Relaxed structures from a DFT study of interstitial O at the Σ9 (221)[1-10] symmetric tilt grain boundary in CsCl-type NiAl

They can include metastable forms and reference structures, such as a clean host or a free molecule. Learned potentials proposed many of the starting structures, and made any amorphous part.

A periodic cell (Al84Ni84O), relaxed in r2SCAN with the first 21 atoms held:
169
Lattice="6.075 6.075 0 -6.075 6.075 0 0 0 27.7289" pbc="T T T"
Al -4.05 4.291 0.31
Al 0 4.291 0.31
Al 4.05 4.291 0.31
Ni 0 2.107 1.282
Ni -4.05 6.519 1.345
Ni 0 6.519 1.345
Ni 4.05 6.519 1.345
Ni -2.025 8.182 1.282
Ni 2.025 8.182 1.282
Ni -2.025 4.365 26.165
Ni 2.025 4.366 26.165
Ni 0 10.44 26.165
Ni -4.05 5.968 26.339
Ni 0 5.968 26.339
Ni 4.05 5.968 26.339
Al -2.025 2.268 27.45
Al 2.025 2.268 27.45
Al 0 8.343 27.45
Al 0 0.327 27.491
Al -2.025 6.402 27.491
Al 2.025 6.402 27.491
Al -2.031 5.583 2.276
Al 2.022 5.578 2.28
Al -0.006 11.652 2.279
Al -2.033 2.735 2.739
Al 2.016 2.734 2.742
Ni -4.059 4.202 2.733
Ni -0.009 4.204 2.729
Ni 4.039 4.199 2.739
Al -0.008 8.809 2.743
Ni -0.014 1.582 3.651
Ni -2.04 7.661 3.657
Ni 2.018 7.659 3.656
Al -4.063 6.258 4.001
Al -0.01 6.26 3.994
Al 4.039 6.254 4.005
Ni -2.041 4.809 4.518
Ni 2.014 4.806 4.532
Ni -0.017 10.875 4.528
Al -0.016 3.519 5.018
Al -2.043 9.587 5.041
Al 2.007 9.594 5.029
Ni -2.044 2.165 5.424
Ni 2.003 2.159 5.44
Ni -0.012 8.231 5.433
Al -0.027 0.795 5.94
Al -2.047 6.875 5.948
Al 2.009 6.874 5.951
Ni -4.079 5.541 6.401
Ni -0.013 5.539 6.381
Ni 4.026 5.531 6.417
Al -2.054 4.194 6.887
Al 2.002 4.176 6.918
Al -0.032 10.25 6.904
Ni -0.039 2.83 7.357
Ni -2.056 8.892 7.409
Ni 1.998 8.912 7.388
Al -4.091 7.569 7.837
Al -0.029 7.558 7.829
Al 4.011 7.568 7.829
Ni -0.054 0.129 8.335
Ni -2.074 6.217 8.357
Ni 2.002 6.204 8.363
Al -0.033 4.864 8.742
Al 4.009 4.848 8.802
Al -4.102 4.876 8.776
Ni 1.988 3.538 9.338
Ni -2.082 3.569 9.251
Ni -0.04 9.601 9.287
Al -0.052 2.144 9.706
Al -2.073 8.189 9.79
Al 1.986 8.197 9.757
Ni -0.045 6.828 10.146
Ni 4.001 6.849 10.162
Ni -4.132 6.863 10.17
Al -0.051 11.607 10.848
Al -2.076 5.604 10.878
Al 1.99 5.571 10.895
Ni -0.075 4.134 11.017
Ni -4.094 4.125 11.067
Ni 4.007 4.08 11.111
Al -2.08 2.849 11.583
Al 0.001 8.857 11.612
Al 1.968 2.783 11.724
Ni -0.162 1.58 12.037
Ni -1.991 7.805 12.346
Ni 2.036 7.803 12.284
Ni 4.021 6.12 12.488
Ni -4.035 6.207 12.469
Ni 0.017 6.17 12.468
O 1.461 3.139 13.539
Al -0.188 3.872 13.464
Al -2.015 5.789 13.644
Al -1.846 9.934 13.584
Al 2.03 9.911 13.563
Al 0.044 11.899 13.631
Al 2.028 5.85 13.67
Al 4.015 7.884 14.134
Al 0.013 7.882 14.179
Al -3.734 7.807 14.264
Ni -1.977 3.977 15.138
Ni 2.145 4.056 15.225
Ni -4.006 5.641 15.227
Ni 0.034 5.649 15.194
Ni 4.114 5.688 15.192
Ni 0.068 10.081 15.155
Al 0.055 0.537 16.157
Al -1.964 6.57 16.181
Al 2.066 6.565 16.178
Ni -3.993 7.966 16.638
Ni 0.056 7.963 16.616
Ni 4.096 7.966 16.596
Al -1.964 9.428 16.616
Al 2.073 9.425 16.62
Al 0.046 3.368 16.66
Ni -1.987 4.498 17.532
Ni 0.047 10.585 17.526
Ni 2.082 4.498 17.557
Al -4.007 5.901 17.891
Al 0.045 5.905 17.891
Al 4.102 5.915 17.881
Ni 0.049 1.278 18.416
Ni -1.982 7.353 18.42
Ni 2.063 7.351 18.414
Al -1.984 2.565 18.907
Al 2.067 2.569 18.936
Al 0.039 8.648 18.911
Ni 0.041 3.924 19.318
Ni -1.981 10.004 19.309
Ni 2.065 9.995 19.318
Al -1.99 5.281 19.829
Al 2.06 5.285 19.839
Al 0.036 11.36 19.829
Ni -4.016 6.618 20.296
Ni 0.028 6.626 20.289
Ni 4.082 6.624 20.286
Al 0.03 1.901 20.792
Al -1.996 7.98 20.792
Al 2.055 7.977 20.789
Ni -1.996 3.253 21.271
Ni 2.051 3.256 21.289
Ni 0.026 9.331 21.269
Al -4.025 4.588 21.715
Al 0.023 4.591 21.715
Al 4.075 4.592 21.713
Ni -2.006 5.947 22.235
Ni 2.044 5.949 22.239
Ni 0.02 12.021 22.235
Al -4.031 7.296 22.668
Al 0.017 7.3 22.663
Al 4.07 7.298 22.663
Ni 0.014 2.538 23.179
Ni -2.012 8.616 23.177
Ni 2.04 8.612 23.177
Al -2.011 3.953 23.648
Al 0.014 10.028 23.648
Al 2.038 3.957 23.655
Ni -4.035 5.305 24.031
Ni 0.012 5.311 24.028
Ni 4.065 5.309 24.029
Al 0.011 0.496 24.749
Al -2.016 6.572 24.75
Al 2.035 6.572 24.751
Ni -4.043 8.04 24.968
Ni 0.006 8.039 24.965
Ni 4.058 8.039 24.966
Al 0.004 3.273 25.515
Al -2.02 9.348 25.515
Al 2.029 9.345 25.515

A periodic cell (Al84Ni84O), relaxed in r2SCAN with the first 21 atoms held:
169
Lattice="6.075 6.075 0 -6.075 6.075 0 0 0 27.7289" pbc="T T T"
Al -4.05 4.291 0.31
Al 0 4.291 0.31
Al 4.05 4.291 0.31
Ni 0 2.107 1.282
Ni -4.05 6.519 1.345
Ni 0 6.519 1.345
Ni 4.05 6.519 1.345
Ni -2.025 8.182 1.282
Ni 2.025 8.182 1.282
Ni -2.025 4.365 26.165
Ni 2.025 4.366 26.165
Ni 0 10.44 26.165
Ni -4.05 5.968 26.339
Ni 0 5.968 26.339
Ni 4.05 5.968 26.339
Al -2.025 2.268 27.45
Al 2.025 2.268 27.45
Al 0 8.343 27.45
Al 0 0.327 27.491
Al -2.025 6.402 27.491
Al 2.025 6.402 27.491
Al -2.026 5.583 2.278
Al 2.025 5.583 2.278
Al -0.001 11.652 2.276
Al -2.026 2.737 2.739
Al 2.024 2.737 2.739
Ni -4.051 4.202 2.735
Ni -0.002 4.206 2.729
Ni 4.047 4.202 2.734
Al -0.001 8.809 2.741
Ni -0.001 1.584 3.647
Ni -2.03 7.663 3.656
Ni 2.027 7.664 3.656
Al -4.052 6.259 3.999
Al -0.001 6.261 3.996
Al 4.05 6.259 3.999
Ni -2.03 4.81 4.524
Ni 2.026 4.81 4.524
Ni -0.002 10.878 4.524
Al -0.002 3.52 5.016
Al -2.026 9.593 5.032
Al 2.023 9.594 5.033
Ni -2.026 2.164 5.429
Ni 2.022 2.164 5.429
Ni -0.002 8.235 5.43
Al -0.002 0.799 5.932
Al -2.027 6.877 5.946
Al 2.024 6.877 5.946
Ni -4.051 5.541 6.403
Ni -0.001 5.535 6.388
Ni 4.048 5.541 6.402
Al -2.03 4.187 6.897
Al 2.026 4.187 6.897
Al -0.002 10.253 6.901
Ni -0.003 2.834 7.355
Ni -2.026 8.905 7.395
Ni 2.019 8.905 7.396
Al -4.052 7.571 7.832
Al -0.003 7.559 7.824
Al 4.046 7.571 7.832
Ni -0.003 0.136 8.316
Ni -2.035 6.212 8.351
Ni 2.029 6.212 8.352
Al -4.061 4.868 8.783
Al -0.003 4.859 8.766
Al 4.055 4.868 8.782
Ni -2.038 3.563 9.275
Ni 2.033 3.563 9.275
Ni -0.003 9.598 9.289
Al -0.004 2.151 9.698
Al -2.029 8.197 9.767
Al 2.022 8.198 9.767
Ni -0.004 6.832 10.13
Ni -4.067 6.856 10.172
Ni 4.058 6.855 10.172
Al -0.004 11.627 10.806
Al -2.033 5.585 10.871
Al 2.025 5.585 10.871
Ni -4.073 4.111 11.085
Ni -0.003 4.119 11.095
Ni 4.068 4.11 11.084
Al -2.049 2.827 11.598
Al 2.043 2.828 11.601
Al -0.003 8.865 11.641
Ni -0.002 1.591 12.01
Ni -2.035 7.786 12.289
Ni 2.03 7.786 12.29
Ni -4.026 6.173 12.485
Ni -0.003 6.215 12.463
Ni 4.02 6.172 12.485
Al -0.003 11.697 13.54
Al -0.003 3.932 13.555
Al -2.027 5.776 13.647
Al 2.02 5.777 13.647
Al -2.086 9.863 13.59
Al 2.079 9.864 13.59
O -0.008 2.143 13.958
Al -4.215 7.878 14.222
Al -0.004 7.87 14.184
Al 4.202 7.877 14.222
Ni -2.079 4.02 15.196
Ni 2.071 4.02 15.195
Ni -0.004 5.637 15.249
Ni -4.074 5.659 15.18
Ni 4.066 5.658 15.18
Ni -0.003 10.043 15.162
Al -0.003 0.472 16.151
Al -2.042 6.571 16.171
Al 2.035 6.571 16.171
Ni -0.002 7.946 16.617
Ni -4.044 7.962 16.634
Ni 4.04 7.963 16.635
Al -2.018 9.423 16.634
Al 2.013 9.423 16.635
Al -0.002 3.356 16.686
Ni -0.002 10.563 17.548
Ni -2.029 4.496 17.553
Ni 2.025 4.495 17.553
Al -4.056 5.895 17.884
Al -0.003 5.905 17.898
Al 4.05 5.895 17.884
Ni -0.003 1.269 18.406
Ni -2.033 7.348 18.419
Ni 2.028 7.349 18.419
Al -2.025 2.563 18.93
Al 2.019 2.563 18.93
Al -0.003 8.632 18.919
Ni -0.002 3.922 19.324
Ni -2.026 9.992 19.319
Ni 2.022 9.992 19.32
Al -2.028 5.28 19.841
Al 2.023 5.28 19.84
Al -0.003 11.352 19.835
Ni -4.054 6.614 20.289
Ni -0.003 6.618 20.296
Ni 4.049 6.614 20.289
Al -0.003 1.896 20.791
Al -2.029 7.972 20.795
Al 2.023 7.971 20.795
Ni 2.022 3.25 21.282
Ni -2.029 3.25 21.283
Ni -0.003 9.322 21.278
Al -4.053 4.586 21.718
Al -0.003 4.586 21.721
Al 4.047 4.585 21.718
Ni -2.029 5.943 22.242
Ni 2.021 5.943 22.242
Ni -0.004 12.017 22.236
Al -4.054 7.292 22.666
Al -0.003 7.293 22.669
Al 4.048 7.292 22.666
Ni -0.003 2.533 23.181
Ni -2.028 8.609 23.179
Ni 2.023 8.609 23.18
Al -2.027 3.951 23.654
Al 2.023 3.95 23.653
Al -0.002 10.026 23.651
Ni -4.053 5.305 24.032
Ni -0.002 5.303 24.034
Ni 4.047 5.304 24.032
Al -0.002 0.494 24.75
Al -2.026 6.569 24.751
Al 2.023 6.57 24.751
Ni -4.052 8.037 24.968
Ni -0.002 8.038 24.968
Ni 4.047 8.037 24.968
Al -0.001 3.268 25.518
Al -2.026 9.344 25.517
Al 2.024 9.344 25.517

A periodic cell (Al84Ni84O), relaxed in r2SCAN with the first 21 atoms held:
169
Lattice="6.075 6.075 0 -6.075 6.075 0 0 0 27.7289" pbc="T T T"
Al -4.05 4.291 0.31
Al 0 4.291 0.31
Al 4.05 4.291 0.31
Ni 0 2.107 1.282
Ni -4.05 6.519 1.345
Ni 0 6.519 1.345
Ni 4.05 6.519 1.345
Ni -2.025 8.182 1.282
Ni 2.025 8.182 1.282
Ni -2.025 4.365 26.165
Ni 2.025 4.366 26.165
Ni 0 10.44 26.165
Ni -4.05 5.968 26.339
Ni 0 5.968 26.339
Ni 4.05 5.968 26.339
Al -2.025 2.268 27.45
Al 2.025 2.268 27.45
Al 0 8.343 27.45
Al 0 0.327 27.491
Al -2.025 6.402 27.491
Al 2.025 6.402 27.491
Al -2.026 5.58 2.281
Al 2.025 5.58 2.281
Al -0.001 11.65 2.28
Al -2.026 2.732 2.743
Al 2.023 2.732 2.743
Ni -4.051 4.198 2.739
Ni -0.003 4.202 2.733
Ni 4.046 4.198 2.739
Al -0.001 8.805 2.745
Ni -0.001 1.578 3.653
Ni -2.03 7.657 3.659
Ni 2.027 7.658 3.659
Al -4.052 6.252 4.008
Al -0.001 6.255 4.003
Al 4.05 6.252 4.008
Ni -2.03 4.804 4.531
Ni 2.025 4.804 4.531
Ni -0.002 10.87 4.529
Al -0.002 3.514 5.023
Al -2.027 9.586 5.04
Al 2.024 9.586 5.041
Ni -2.025 2.158 5.436
Ni 2.021 2.158 5.436
Ni -0.002 8.229 5.435
Al -0.002 0.788 5.944
Al -2.028 6.87 5.953
Al 2.024 6.87 5.953
Ni -4.05 5.53 6.415
Ni -0.002 5.529 6.398
Ni 4.047 5.53 6.415
Al -2.029 4.177 6.912
Al 2.024 4.177 6.912
Al -0.003 10.246 6.909
Ni -0.003 2.822 7.364
Ni -2.029 8.897 7.406
Ni 2.023 8.897 7.406
Al -4.052 7.56 7.838
Al -0.003 7.555 7.832
Al 4.046 7.56 7.838
Ni -0.003 0.121 8.34
Ni -2.032 6.203 8.362
Ni 2.026 6.203 8.363
Al -0.004 4.847 8.775
Al -4.055 4.856 8.796
Al 4.048 4.856 8.796
Ni -2.036 3.536 9.306
Ni 2.029 3.536 9.306
Ni -0.003 9.601 9.298
Al -0.004 2.134 9.71
Al -2.031 8.185 9.779
Al 2.023 8.185 9.78
Ni -0.004 6.827 10.14
Ni -4.063 6.849 10.173
Ni 4.055 6.848 10.174
Al -0.004 11.616 10.84
Al -2.02 5.569 10.88
Al 2.013 5.569 10.88
Ni -4.054 4.091 11.096
Ni -0.002 4.101 11.082
Ni 4.049 4.091 11.096
Al -0.002 8.857 11.637
Al -2.037 2.811 11.675
Al 2.031 2.811 11.677
Ni -0.002 1.634 12.021
Ni -2.023 7.778 12.301
Ni 2.019 7.777 12.302
Ni 4.003 6.149 12.468
Ni -4.007 6.151 12.466
Ni -0.002 6.203 12.468
Al -0.003 3.879 13.52
Al -2.049 9.875 13.593
Al 2.044 9.875 13.593
Al -0.002 11.759 13.561
Al -2.022 5.762 13.656
Al 2.016 5.761 13.656
Al -4.178 7.795 14.227
Al 4.169 7.795 14.227
Al -0.004 7.876 14.18
O -0.005 1.308 14.381
Ni -1.967 3.918 15.12
Ni 1.961 3.917 15.121
Ni -0.003 5.635 15.222
Ni -0.002 10.069 15.15
Ni -3.936 5.537 15.311
Ni 3.929 5.536 15.31
Al -0.003 0.49 16.093
Al -2.003 6.616 16.169
Al 1.998 6.616 16.169
Ni -4.001 7.965 16.648
Ni -0.001 7.968 16.618
Ni 3.998 7.965 16.648
Al -2.016 9.421 16.627
Al 2.012 9.421 16.628
Al -0.002 3.347 16.673
Ni -2.044 4.507 17.492
Ni 2.041 4.506 17.491
Ni -0.001 10.602 17.519
Al -4.049 5.914 17.878
Al -0.002 5.91 17.884
Al 4.045 5.915 17.879
Ni -0.002 1.295 18.355
Ni -2.016 7.369 18.427
Ni 2.012 7.37 18.427
Al -2.028 2.587 18.921
Al 2.024 2.587 18.921
Al -0.002 8.669 18.909
Ni -0.001 3.934 19.286
Ni -2.024 10.015 19.313
Ni 2.022 10.016 19.314
Al -2.023 5.288 19.816
Al 2.019 5.288 19.816
Al -0.002 11.375 19.82
Ni -4.046 6.628 20.276
Ni -0.002 6.637 20.274
Ni 4.043 6.628 20.276
Al -0.002 1.91 20.767
Al -2.026 7.989 20.791
Al 2.022 7.989 20.791
Ni -2.027 3.263 21.277
Ni 2.022 3.262 21.276
Ni -0.002 9.343 21.273
Al -4.051 4.6 21.71
Al -0.002 4.598 21.702
Al 4.046 4.601 21.71
Ni -2.025 5.953 22.229
Ni 2.019 5.953 22.23
Ni -0.003 12.031 22.224
Al -4.052 7.304 22.656
Al -0.002 7.305 22.658
Al 4.048 7.303 22.656
Ni -0.002 2.544 23.166
Ni -2.026 8.62 23.174
Ni 2.022 8.619 23.175
Al -2.026 3.96 23.648
Al 2.023 3.96 23.647
Al -0.001 10.038 23.647
Ni -4.052 5.319 24.026
Ni -0.002 5.316 24.022
Ni 4.048 5.318 24.026
Al -0.001 0.502 24.746
Al -2.025 6.576 24.748
Al 2.023 6.576 24.748
Ni -4.053 8.042 24.962
Ni -0.002 8.043 24.961
Ni 4.048 8.041 24.962
Al -0.001 3.277 25.508
Al -2.026 9.352 25.511
Al 2.024 9.353 25.511

A periodic cell (Al84Ni84O), relaxed in r2SCAN with the first 21 atoms held:
169
Lattice="6.075 6.075 0 -6.075 6.075 0 0 0 27.7289" pbc="T T T"
Al -4.05 4.291 0.31
Al 0 4.291 0.31
Al 4.05 4.291 0.31
Ni 0 2.107 1.282
Ni -4.05 6.519 1.345
Ni 0 6.519 1.345
Ni 4.05 6.519 1.345
Ni -2.025 8.182 1.282
Ni 2.025 8.182 1.282
Ni -2.025 4.365 26.165
Ni 2.025 4.366 26.165
Ni 0 10.44 26.165
Ni -4.05 5.968 26.339
Ni 0 5.968 26.339
Ni 4.05 5.968 26.339
Al -2.025 2.268 27.45
Al 2.025 2.268 27.45
Al 0 8.343 27.45
Al 0 0.327 27.491
Al -2.025 6.402 27.491
Al 2.025 6.402 27.491
Al -2.028 5.585 2.278
Al 2.023 5.583 2.277
Al -0.002 11.658 2.277
Al -2.03 2.739 2.737
Al 2.022 2.738 2.738
Ni -4.055 4.205 2.732
Ni -0.005 4.206 2.73
Ni 4.045 4.204 2.735
Al -0.004 8.812 2.739
Ni -0.006 1.592 3.65
Ni -2.031 7.665 3.656
Ni 2.02 7.664 3.654
Al -4.057 6.263 3.997
Al -0.006 6.262 3.998
Al 4.046 6.264 3.997
Ni -2.036 4.814 4.525
Ni 2.02 4.813 4.524
Ni -0.009 10.883 4.522
Al -0.009 3.528 5.022
Al -2.033 9.598 5.033
Al 2.015 9.598 5.028
Ni -2.034 2.172 5.424
Ni 2.016 2.17 5.424
Ni -0.01 8.239 5.431
Al -0.011 0.808 5.936
Al -2.037 6.881 5.948
Al 2.015 6.881 5.944
Ni -4.066 5.545 6.395
Ni -0.012 5.547 6.401
Ni 4.041 5.55 6.399
Al -2.042 4.194 6.901
Al 2.014 4.193 6.898
Al -0.016 10.262 6.896
Ni -0.015 2.845 7.364
Ni -2.039 8.908 7.394
Ni 2.003 8.91 7.384
Al -4.066 7.578 7.822
Al -0.019 7.571 7.833
Al 4.032 7.584 7.821
Ni -0.021 0.142 8.331
Ni 2.01 6.223 8.347
Ni -2.045 6.219 8.361
Al -4.074 4.865 8.765
Al -0.018 4.871 8.776
Al 4.033 4.87 8.768
Ni -2.053 3.567 9.289
Ni 2.011 3.565 9.278
Ni -0.022 9.622 9.281
Al -0.024 2.149 9.714
Al -2.049 8.207 9.776
Al 2 8.216 9.762
Ni -4.087 6.837 10.127
Ni 4.029 6.855 10.13
Ni -0.011 6.849 10.154
Al -2.051 5.607 10.89
Al 2.007 5.602 10.873
Al -0.03 11.661 10.859
Ni -4.083 4.144 11.076
Ni -0.008 4.12 11.09
Ni 4.028 4.142 11.072
Al -2.078 2.804 11.606
Al 2.004 2.792 11.581
Al -0.039 8.897 11.618
Ni -0.051 1.692 12.102
Ni 1.968 7.828 12.296
Ni -2.064 7.851 12.356
Ni -4.083 6.249 12.468
Ni -0.046 6.205 12.48
Ni 4.024 6.231 12.464
Al -0.225 3.877 13.485
Al 1.99 5.818 13.616
Al -1.989 9.957 13.561
Al 1.981 9.957 13.554
Al -0.02 11.904 13.627
Al -2.066 5.825 13.653
Al -3.92 7.87 14.22
Al -0.006 7.922 14.179
Al 3.86 7.915 14.169
O 0.719 2.858 14.66
Ni -2.114 4.028 15.143
Ni 2.181 4.098 15.197
Ni -4.063 5.7 15.217
Ni -0.022 5.71 15.196
Ni 4.057 5.705 15.177
Ni 0.01 10.106 15.163
Al 0.006 0.447 16.193
Al -2.012 6.593 16.182
Al 2.026 6.562 16.167
Al 0.015 3.314 16.466
Ni 0.019 7.974 16.627
Ni 4.058 7.963 16.6
Al -1.985 9.441 16.642
Al 2.027 9.423 16.623
Ni -3.946 7.941 16.732
Ni -1.977 4.474 17.504
Ni 1.992 4.46 17.573
Ni 0.022 10.549 17.567
Al -4.024 5.873 17.903
Al 0.017 5.884 17.872
Al 4.059 5.901 17.889
Ni 0.035 1.314 18.385
Ni 2.042 7.335 18.412
Ni -1.979 7.316 18.458
Al -2.011 2.556 18.908
Al 0.02 8.624 18.936
Al 2.062 2.561 18.972
Ni 0.014 3.911 19.331
Ni -1.994 10.002 19.328
Ni 2.043 9.975 19.322
Al -2.007 5.256 19.827
Al 2.039 5.274 19.844
Al 0.021 11.364 19.835
Ni -4.021 6.604 20.298
Ni 0.009 6.599 20.293
Ni 4.062 6.616 20.287
Al 0.016 1.889 20.788
Al -2.007 7.971 20.809
Al 2.034 7.962 20.794
Ni -2.014 3.237 21.268
Ni 2.041 3.251 21.303
Ni 0.009 9.327 21.288
Al -4.038 4.577 21.718
Al 0.007 4.576 21.721
Al 4.061 4.589 21.722
Ni -2.017 5.935 22.236
Ni 2.022 5.94 22.242
Ni 0.013 12.017 22.238
Al -4.039 7.287 22.672
Al 0.004 7.29 22.67
Al 4.057 7.289 22.663
Ni 0.007 2.528 23.179
Ni -2.02 8.61 23.187
Ni 2.027 8.604 23.178
Al -2.02 3.943 23.649
Al 2.03 3.951 23.662
Al 0.006 10.026 23.655
Ni -4.041 5.297 24.034
Ni 0 5.299 24.034
Ni 4.057 5.307 24.033
Al 0.007 0.492 24.75
Al -2.021 6.567 24.751
Al 2.026 6.568 24.751
Ni -4.046 8.037 24.971
Ni 0 8.038 24.97
Ni 4.052 8.034 24.966
Al 0.001 3.266 25.518
Al -2.023 9.344 25.521
Al 2.027 9.34 25.518

A periodic cell (Al84Ni84O), relaxed in r2SCAN with the first 21 atoms held:
169
Lattice="6.075 6.075 0 -6.075 6.075 0 0 0 27.7289" pbc="T T T"
Al -4.05 4.291 0.31
Al 0 4.291 0.31
Al 4.05 4.291 0.31
Ni 0 2.107 1.282
Ni -4.05 6.519 1.345
Ni 0 6.519 1.345
Ni 4.05 6.519 1.345
Ni -2.025 8.182 1.282
Ni 2.025 8.182 1.282
Ni -2.025 4.365 26.165
Ni 2.025 4.366 26.165
Ni 0 10.44 26.165
Ni -4.05 5.968 26.339
Ni 0 5.968 26.339
Ni 4.05 5.968 26.339
Al -2.025 2.268 27.45
Al 2.025 2.268 27.45
Al 0 8.343 27.45
Al 0 0.327 27.491
Al -2.025 6.402 27.491
Al 2.025 6.402 27.491
Al -2.026 5.587 2.281
Al 2.025 5.59 2.281
Al 0 11.661 2.28
Al -2.026 2.739 2.741
Al 2.024 2.743 2.734
Ni -4.051 4.205 2.737
Ni -0.004 4.207 2.733
Ni 4.05 4.209 2.735
Al 0 8.815 2.738
Ni 0.001 1.592 3.656
Ni -2.029 7.673 3.655
Ni 2.024 7.672 3.663
Al -4.05 6.265 4
Al -0.001 6.267 3.997
Al 4.049 6.268 4.006
Ni -2.028 4.812 4.529
Ni 2.023 4.818 4.527
Ni 0.002 10.897 4.531
Al -0.003 3.527 5.028
Al -2.024 9.611 5.029
Al 2.024 9.602 5.04
Ni -2.026 2.174 5.445
Ni 2.025 2.177 5.421
Ni -0.01 8.25 5.429
Al 0 0.812 5.949
Al -2.027 6.883 5.942
Al 2.025 6.888 5.951
Ni -0.004 5.547 6.39
Ni -4.048 5.551 6.403
Ni 4.053 5.556 6.415
Al -2.029 4.198 6.916
Al 2.029 4.198 6.897
Al 0.007 10.275 6.906
Ni -0.002 2.844 7.38
Ni -2.011 8.915 7.378
Ni 2.023 8.919 7.407
Al -4.05 7.585 7.816
Al 0.006 7.576 7.814
Al 4.052 7.588 7.847
Ni 0.004 0.157 8.359
Ni -2.029 6.238 8.352
Ni 2.034 6.218 8.36
Al -4.051 4.887 8.795
Al 0.005 4.872 8.759
Al 4.065 4.873 8.781
Ni -2.023 3.579 9.32
Ni 2.045 3.553 9.268
Ni 0.017 9.612 9.284
Al -0.004 2.168 9.768
Al -2.024 8.226 9.767
Al 2.038 8.219 9.776
Ni -4.074 6.911 10.137
Ni 0.03 6.852 10.109
Ni 4.079 6.865 10.173
Al 2.078 5.61 10.842
Al -2.098 5.655 10.866
Al 0.017 11.674 10.879
Ni -4.078 4.12 11.104
Ni 4.127 4.129 11.067
Ni -0.195 4.184 11.066
Al 2.011 2.834 11.63
Al -0.009 8.86 11.633
Al -2.07 2.818 11.666
Ni -0.04 1.714 12.28
O 1.355 4.51 12.276
Ni 2.008 7.777 12.311
Ni -2.095 7.858 12.344
Ni -0.124 6.369 12.433
Ni -4.074 6.218 12.46
Ni 4.053 6.192 12.479
Al 1.998 5.736 13.622
Al -2.05 5.752 13.622
Al -1.971 9.9 13.612
Al 2.003 9.903 13.586
Al 0 11.848 13.641
Al -0.003 3.731 13.676
Al -4.028 7.887 14.188
Al 0.03 7.891 14.212
Al 3.988 7.858 14.18
Ni -2.04 3.974 15.157
Ni 2.021 3.989 15.234
Ni -0.02 5.639 15.17
Ni 4.038 5.642 15.199
Ni -4.051 5.655 15.204
Ni 0.009 10.067 15.175
Al -0.005 0.486 16.163
Al 2.008 6.539 16.159
Al -2.027 6.57 16.154
Ni -4.051 7.945 16.622
Ni -0.003 7.944 16.624
Ni 4.047 7.946 16.602
Al -2.024 9.42 16.638
Al 2.021 9.411 16.62
Al 0.001 3.341 16.66
Ni -2.025 4.487 17.533
Ni 2.029 4.491 17.59
Ni 0.001 10.557 17.551
Al -4.051 5.886 17.88
Al -0.005 5.889 17.889
Al 4.048 5.89 17.881
Ni -0.004 1.258 18.414
Ni -2.026 7.337 18.412
Ni 2.023 7.336 18.407
Al 2.022 2.546 18.924
Al -2.026 2.552 18.908
Al -0.002 8.625 18.921
Ni -0.002 3.911 19.324
Ni -2.026 9.986 19.326
Ni 2.026 9.982 19.314
Al -2.028 5.27 19.83
Al -0.001 11.345 19.836
Al 2.023 5.278 19.851
Ni -4.05 6.604 20.288
Ni -0.005 6.608 20.295
Ni 4.051 6.611 20.286
Al -0.001 1.889 20.791
Al -2.028 7.963 20.792
Al 2.023 7.965 20.788
Ni -2.027 3.243 21.268
Ni 2.023 3.243 21.28
Ni -0.007 9.318 21.277
Al -4.052 4.578 21.715
Al -0.003 4.579 21.72
Al 4.048 4.582 21.72
Ni -2.029 5.936 22.237
Ni 2.022 5.941 22.243
Ni -0.001 12.013 22.238
Al -4.051 7.286 22.666
Al -0.004 7.288 22.667
Al 4.049 7.289 22.664
Ni 0 2.529 23.178
Ni -2.028 8.605 23.178
Ni 2.023 8.605 23.176
Al -2.026 3.945 23.648
Al 2.024 3.947 23.652
Al -0.002 10.022 23.651
Ni -4.05 5.297 24.032
Ni -0.003 5.299 24.034
Ni 4.048 5.302 24.033
Al 0 0.491 24.749
Al -2.027 6.566 24.749
Al 2.023 6.567 24.75
Ni -4.051 8.036 24.967
Ni -0.003 8.036 24.968
Ni 4.048 8.035 24.966
Al 0 3.265 25.517
Al -2.026 9.342 25.517
Al 2.025 9.341 25.516
